Relaxed structures: amorphous Sn45In42Zn13 oxide

A learned potential made each cell by melting and quenching, and DFT then relaxed it at 0 K.

A cell of the glass, with its volume free (In16O63Sn17Zn5), relaxed in r2SCAN+rVV10:
101
Lattice="10.9052 0 0 0 10.9052 0 0 0 10.9052" pbc="T T T"
O 9.389 3.484 0.134
O 5.271 6.196 0.273
O 3.773 3.464 0.428
O 4.149 0.731 0.463
O 6.892 3.165 0.494
O 1.117 4.587 0.512
Zn 10.025 10.384 0.565
O 2.655 7.66 0.783
O 1.391 1.956 0.936
Sn 2.302 0.096 1.119
Sn 4.568 7.777 1.281
O 5.684 9.393 1.339
O 8.873 0.826 1.446
Sn 1.012 6.517 1.449
O 8.907 8.807 1.403
In 8.318 4.72 1.541
In 5.199 2.399 1.576
O 0.646 10.007 1.627
Sn 2.224 3.55 1.898
In 7.459 10.123 2.151
O 10.191 5.842 2.254
O 7.424 6.438 2.298
O 2.397 5.423 2.53
O 6.327 1.055 2.695
O 3.048 10.253 2.82
Zn 9.907 1.737 2.92
O 3.595 2.627 3.047
O 6.144 3.808 3.015
Zn 9.028 7.435 2.962
O 8.868 3.425 3.196
O 4.555 7.334 3.214
O 1.2 7.642 3.221
O 0.797 3.201 3.495
In 5.985 5.809 3.574
Sn 0.659 9.545 3.614
O 0.25 0.621 3.932
In 4.816 10.815 3.866
Sn 7.169 2.518 4.124
O 9.622 9.066 4.081
O 6.703 9.683 4.066
In 10.417 4.718 4.225
In 2.822 6.466 4.222
O 9.152 6.265 4.608
O 8.61 1.253 4.688
O 4.368 5.024 4.782
Sn 3.93 3.081 5.032
O 2.924 1.136 5.091
O 5.46 1.69 5.102
Sn 1.02 1.93 5.251
In 8.347 10.207 5.328
O 6.626 6.582 5.416
O 1.375 9.394 5.477
O 0.884 5.772 5.709
O 4.482 9.908 5.734
O 3.165 7.49 5.919
O 7.355 3.417 5.951
O 2.184 3.474 5.985
In 5.299 8.091 5.994
O 10.508 3.188 6.092
Sn 8.652 7.132 6.255
Sn 2.758 10.532 6.546
Sn 1.256 7.627 6.648
O 7.527 8.762 6.674
In 8.83 2.063 6.811
In 6.115 5.021 6.837
O 4.696 3.46 6.932
O 1.228 0.88 7.04
O 7.072 0.57 7.13
O 9.509 0.035 7.154
O 10.246 7.87 7.173
Sn 5.538 1.713 7.409
Sn 1.168 4.505 7.407
O 8.228 5.621 7.413
O 5.162 6.838 7.65
O 3.957 0.539 7.903
O 1.855 9.14 7.988
O 1.823 6.315 8.189
In 8.001 10.015 8.444
In 0.272 10.752 8.573
O 8.087 2.744 8.698
O 10.511 4.378 8.724
O 1.841 3.123 8.896
O 6.41 5.02 9.041
Sn 8.523 4.66 9.11
O 5.276 2.294 9.308
Sn 5.883 7.022 9.458
O 7.423 8.235 9.452
In 3.278 1.736 9.593
In 2.278 7.906 9.646
O 9.778 9.644 9.668
O 10.24 1.37 9.846
O 4.484 8.538 9.959
O 1.95 10.874 10.029
O 7.17 0.149 10.146
Sn 0.332 3.124 10.269
Zn 5.322 4.051 10.264
In 9.238 7.779 10.503
Zn 5.371 10.309 10.517
Sn 8.225 1.819 10.589
O 8.445 5.906 10.614
O 0.376 7.379 10.647

A cell of the glass, with its volume free (In16O63Sn17Zn5), relaxed in r2SCAN+rVV10:
101
Lattice="10.8951 0 0 0 10.8951 0 0 0 10.8951" pbc="T T T"
O 9.701 4.901 0.103
O 6.907 5.234 0.066
O 3.987 6.2 0.245
O 9.386 7.671 0.225
O 7.715 10.649 0.192
Sn 3.174 4.319 0.56
O 6.604 8.069 0.639
In 0.798 10.81 0.799
O 4.959 0.475 0.943
Sn 10.882 6.377 0.904
O 10.021 1.173 1.099
Sn 8.194 4.01 1.134
O 1.431 7.831 1.272
O 1.427 5.022 1.382
In 8.602 9.227 1.447
O 2.525 2.638 1.544
In 5.669 6.326 1.511
O 6.868 2.625 1.755
O 2.397 10.189 2.07
O 4.445 4.624 2.207
In 3.538 0.991 2.311
O 10.562 9.608 2.379
O 9.572 3.367 2.544
In 0.867 3.444 2.614
O 7.22 5.142 2.683
O 10.251 6.145 2.803
Sn 9.614 1.402 3.071
O 7.901 8.13 3.145
Sn 1.447 8.719 3.134
Sn 5.788 3.575 3.189
O 8.26 10.858 3.235
O 0.712 1.412 3.262
O 4.991 1.768 3.512
O 5.213 6.947 3.492
O 2.418 6.715 3.933
In 8.474 6.127 4.022
Zn 9.367 9.264 4.246
O 5.406 10.052 4.253
In 6.68 0.871 4.396
O 7.238 3.002 4.488
Sn 6.27 8.323 4.462
O 0.061 8.057 4.555
O 0.93 3.854 4.691
In 0.628 5.992 4.728
O 4.849 4.201 4.937
O 2.336 9.418 4.861
Sn 3.978 6.038 4.968
Zn 1.205 1.142 5.146
O 9.427 1.866 5.098
O 3.072 1.47 5.272
O 10.778 10.477 5.28
Zn 3.831 10.539 5.379
O 9.69 5.303 5.465
O 7.978 7.996 5.546
O 7.093 5.622 5.884
O 7.735 10.699 5.926
Sn 10.304 3.46 6.043
O 4.975 7.501 5.969
Sn 6.847 3.675 6.339
Sn 0.934 8.909 6.323
O 5.846 1.701 6.387
Sn 3.918 2.916 6.456
O 2.922 4.836 6.457
Sn 9.577 0.352 6.699
O 1.071 6.907 6.69
O 0.275 1.71 6.95
O 4.595 10.15 7.13
O 8.588 3.435 7.285
Sn 7.528 7.08 7.263
O 10.04 9.244 7.363
Sn 6.498 0.015 7.547
O 5.346 3.919 7.614
O 0.248 4.334 7.74
O 1.958 9.449 7.925
O 3.103 1.949 7.975
In 4.709 8.131 7.979
Sn 1.792 5.626 8.073
O 6.809 8.93 8.087
O 8.368 0.649 8.295
O 8.93 6.573 8.601
O 3.345 6.723 8.596
O 6.157 6.574 8.665
In 3.293 10.879 8.762
In 1.365 2.403 8.971
In 9.408 4.222 9.052
In 10.257 8.334 9.204
O 5.594 0.529 9.267
Zn 5.327 4.971 9.31
O 10.345 2.392 9.55
O 2.13 4.293 9.62
O 0.797 6.842 9.749
O 4.04 9.114 9.844
O 2.013 0.772 10.215
Sn 9.097 0.964 10.188
Zn 7.651 6.882 10.244
O 10.342 10.18 10.17
O 7.931 2.733 10.299
O 4.66 3.52 10.381
In 2.701 7.639 10.445
In 5.947 2.002 10.801
In 5.783 9.816 10.792

A cell of the glass, with its volume free (In16O63Sn17Zn5), relaxed in r2SCAN+rVV10:
101
Lattice="10.8567 0 0 0 10.8567 0 0 0 10.8567" pbc="T T T"
Sn 2.014 6.918 0.024
Sn 3.597 0.782 0.224
In 9.584 7.859 0.245
In 7.155 10.533 0.238
Zn 9.247 2.271 0.338
O 2.887 5.099 0.45
O 7.481 1.68 0.778
O 0.222 6.445 0.99
O 4.997 7.161 1.104
O 10.222 3.7 1.303
O 2.208 10.699 1.346
O 10.422 0.863 1.384
O 2.674 2.391 1.435
O 5.116 4.113 1.414
Sn 6.54 5.893 1.563
O 8.403 6.671 1.709
O 2.378 7.915 1.682
O 4.925 1.037 2.013
Zn 0.708 2.46 1.995
Sn 6.31 2.616 2.057
O 9.934 8.923 2.163
Sn 3.199 4.169 2.275
O 7.485 4.234 2.275
O 7.016 9.78 2.251
In 4.086 7.694 2.941
In 0.661 7.769 2.92
In 9.476 4.614 3.053
In 8.108 8.248 3.068
In 3.005 0.978 3.226
Zn 10.378 10.836 3.212
O 1.445 4.066 3.333
O 6.228 7.017 3.34
O 3.76 5.648 3.461
O 4.11 9.764 3.55
Sn 5.868 10.741 3.524
O 1 1.288 3.616
O 6.88 1.635 3.665
O 4.172 2.879 3.835
O 10.755 6.108 4.23
O 2.393 7.708 4.261
O 9.704 2.943 4.388
O 0.374 9.347 4.517
O 9.091 0.003 4.726
O 8.219 5.137 4.762
In 2.058 5.706 4.77
In 0.802 2.72 5.112
O 8.416 7.854 5.069
In 2.403 9.516 5.208
In 8.154 1.842 5.321
In 6.57 6.298 5.281
O 6.531 10.372 5.309
O 3.063 0.639 5.366
Sn 4.417 3.274 5.799
O 2.415 3.984 5.939
O 5.063 7.893 5.885
Sn 9.66 9.299 5.861
Sn 9.546 5.972 5.997
O 5.004 5.213 6.103
O 6.233 2.351 6.277
O 2.301 6.64 6.776
O 10.385 7.576 6.795
O 10.614 4.471 6.879
Sn 5.893 9.462 6.9
O 0.909 1.84 7.002
O 8.916 1.732 7.302
O 7.783 6.063 7.253
O 2.442 9.436 7.26
Sn 4.204 6.717 7.389
O 7.917 9.378 7.418
In 2.645 0.705 7.547
O 3.907 2.454 7.565
O 10.514 10.035 7.556
O 4.849 10.83 7.837
In 1.802 4.826 7.92
Sn 10.446 2.771 8.208
In 1.023 8.222 8.154
Sn 5.764 1.8 8.261
O 5.688 7.856 8.319
Sn 8.986 0.041 8.53
O 3.789 5.167 8.542
Zn 7.846 7.845 8.635
O 6.319 3.67 8.757
Sn 7.753 5.018 9.036
O 7.164 0.61 9.124
O 0.999 6.352 9.214
O 0.997 3.611 9.372
O 8.987 6.583 9.546
O 3.368 7.712 9.541
O 2.168 0.523 9.637
O 10.258 1.264 9.622
O 9.181 3.757 9.558
O 4.74 2.104 10.121
In 4.634 4.239 10.135
Sn 5.123 8.252 10.298
O 0.716 8.769 10.256
O 9.216 9.916 10.347
O 6.379 5.631 10.397
O 7.1 8.494 10.445
Zn 10.79 4.825 10.591
O 4.972 10.163 10.813
Sn 0.579 10.715 10.823

A cell of the glass, with its volume free (In16O63Sn17Zn5), relaxed in r2SCAN+rVV10:
101
Lattice="10.8607 0 0 0 10.8607 0 0 0 10.8607" pbc="T T T"
O 6.119 4.334 0.213
O 2.635 7.742 0.223
Sn 9.256 9.703 0.646
O 7.418 8.879 0.652
O 3.023 2.235 0.796
O 3.372 4.809 0.915
O 9.265 5.464 0.926
Sn 7.299 5.812 0.869
In 0.569 6.863 0.892
Sn 6.801 2.541 1.052
In 1.028 1.478 1.179
O 4.568 10.318 1.226
O 5.464 6.88 1.282
O 7.748 0.691 1.388
O 10.337 2.95 1.646
O 10.346 0.172 1.803
In 2.922 9.209 1.837
In 6.442 10.108 2.177
O 1.097 8.386 2.324
Sn 3.6 3.543 2.444
O 5.331 2.531 2.452
O 9.382 8.848 2.493
O 1.932 0.112 2.552
O 7.882 3.252 2.646
O 1.386 5.794 2.65
O 1.712 2.929 2.906
O 7.148 5.868 2.94
In 8.961 1.457 3.074
In 0.123 4.222 3.225
Zn 8.44 7.477 3.322
Sn 5.384 6.913 3.366
Sn 0.165 9.769 3.371
O 3.611 7.879 3.469
O 6.571 8.542 3.571
O 6.851 0.639 3.839
O 4.096 5.227 3.815
O 9.601 5.786 3.768
In 2.048 1.297 4.257
O 3.718 2.541 4.324
Sn 8.099 4.437 4.282
Sn 2.325 6.476 4.295
O 9.994 0.228 4.471
Sn 5.55 1.864 4.583
O 9.644 3.081 4.616
O 1.712 10.178 4.85
O 6.388 3.664 5.09
O 9.051 8.049 5.13
O 1.011 7.811 5.207
O 6.12 6.562 5.275
O 0.977 5.196 5.376
Sn 10.252 6.548 5.645
O 1.268 2.251 5.856
In 7.183 8.521 5.907
Sn 5.096 5.017 6.017
O 4.517 0.96 6.18
O 8.825 5.09 6.165
O 3.439 6.305 6.222
Zn 9.335 0.05 6.309
O 7.466 10.558 6.317
Sn 1.476 9.38 6.607
In 10.451 3.332 6.802
O 5.362 9.004 6.784
O 4.17 3.585 6.937
Sn 2.802 2.174 7.135
Sn 5.787 0.02 7.518
Zn 4.265 7.673 7.477
O 10.576 9.674 7.473
O 2.035 0.283 7.595
O 9.803 1.491 7.613
In 1.849 5.782 7.65
O 10.78 6.647 7.604
O 6.581 1.946 7.835
O 6.118 5.083 7.794
O 8.079 7.78 7.805
O 1.46 3.73 7.926
O 2.359 8.162 7.912
In 8.114 5.652 8.131
Zn 9.919 8.163 8.599
O 9.5 4.196 8.652
In 5.446 3.381 8.863
In 0.466 0.511 8.953
In 8.184 1.292 9.04
O 4.367 10.434 9.002
O 7.059 10.378 9.023
O 3.516 2.285 9.058
O 3.362 5.344 9.147
O 4.82 7.685 9.387
In 6.777 8.436 9.513
Zn 2.98 9.092 9.545
O 7.461 6.519 9.937
O 9.612 0.004 9.951
O 0.556 2.336 10.13
In 2.268 3.736 10.099
O 5.69 1.793 10.432
Sn 3.958 0.787 10.539
O 8.279 2.765 10.522
O 10.309 8.225 10.531
O 2.067 10.677 10.52
Sn 9.974 3.873 10.643
O 0.742 5.121 10.576
Sn 4.082 6.367 10.732

A cell of the glass, with its volume free (In16O63Sn17Zn5), relaxed in r2SCAN+rVV10:
101
Lattice="10.8929 0 0 0 10.8929 0 0 0 10.8929" pbc="T T T"
O 7.878 8.66 0.011
O 8.301 3.425 0.166
O 5.488 3.737 0.228
In 4.009 5.67 0.165
O 0.154 7.29 0.464
O 9.973 10.596 0.495
Sn 1.7 3.54 0.713
O 5.927 6.319 0.908
O 3.276 7.453 0.991
O 1.821 1.597 1.186
O 8.571 6.058 1.306
O 7.625 0.783 1.462
O 4.868 1.478 1.572
O 3.361 4.29 1.725
O 3.069 9.83 1.718
Zn 8.538 2.664 1.821
Sn 7.255 7.643 1.771
Sn 10.487 6.111 1.955
O 5.818 9.076 1.997
O 0.662 4.436 2.245
In 5.322 3.523 2.304
Sn 6.027 0.051 2.509
O 8.844 8.682 2.592
In 9.432 10.745 2.593
In 2.432 0.563 2.836
Sn 2.626 8.117 2.779
O 0.808 7.379 3.069
O 9.567 1.905 3.224
O 7.245 3.51 3.202
O 0.534 10.43 3.197
O 6.893 6.522 3.526
In 2.579 4.575 3.657
O 3.411 6.56 3.765
O 9.743 6.036 3.868
O 7.455 0.102 3.999
O 2.567 2.299 3.952
Zn 10.059 8.034 4.018
O 4.692 0.481 4.068
O 4.618 3.999 4.245
O 2.718 9.475 4.327
Sn 8.043 5.097 4.355
Zn 10.825 2.93 4.457
In 7.919 2.016 4.815
In 5.236 6.451 4.789
O 5.621 8.531 4.971
O 1.165 4.317 5.092
In 0.841 10.209 5.233
Sn 4.059 2.211 5.327
O 9.08 3.684 5.297
O 9.427 9.366 5.289
O 0.209 1.326 5.528
In 7.379 9.53 5.561
Sn 4.259 9.861 5.589
In 0.583 6.018 5.924
O 0.726 8.089 5.884
O 6.859 5.372 6.014
O 6.045 2.339 6.069
O 3.167 0.552 6.28
O 9.567 6.63 6.473
O 4.334 6.06 6.559
O 8.406 0.988 6.662
O 5.858 10.463 6.721
O 3.555 3.356 6.898
Sn 9.998 8.555 7.12
O 3.354 8.917 7.161
O 0.22 10.268 7.343
Sn 10.396 1.33 7.369
In 5.416 4.254 7.502
O 7.953 8.713 7.482
Sn 6.674 1.081 7.707
O 10.623 3.354 7.714
In 8.276 5.739 7.691
O 1.571 5.712 7.805
Sn 3.676 7.087 8.078
In 1.923 3.554 8.185
In 2.489 10.634 8.178
O 1.317 1.453 8.472
O 7.589 3.963 8.509
O 5.509 2.3 8.715
O 4.422 5.434 9.041
O 10.344 8.06 8.984
O 7.04 6.616 9.07
O 9.359 1.352 9.168
Sn 6.839 8.626 9.204
O 6.942 10.701 9.275
Sn 9.465 3.413 9.429
O 9.799 5.411 9.362
O 2.369 7.665 9.426
Sn 0.655 6.511 9.537
O 4.857 8.331 9.452
O 4.034 0.074 9.862
O 2.951 2.963 10.015
O 1.603 9.983 10.004
Sn 4.59 1.941 10.45
In 0.609 0.834 10.515
O 1.838 5.211 10.514
Zn 8.268 0.305 10.568
O 0.08 2.893 10.648
In 7.181 5.124 10.63
Sn 3.318 9.137 10.698
Zn 9.884 8.733 10.822
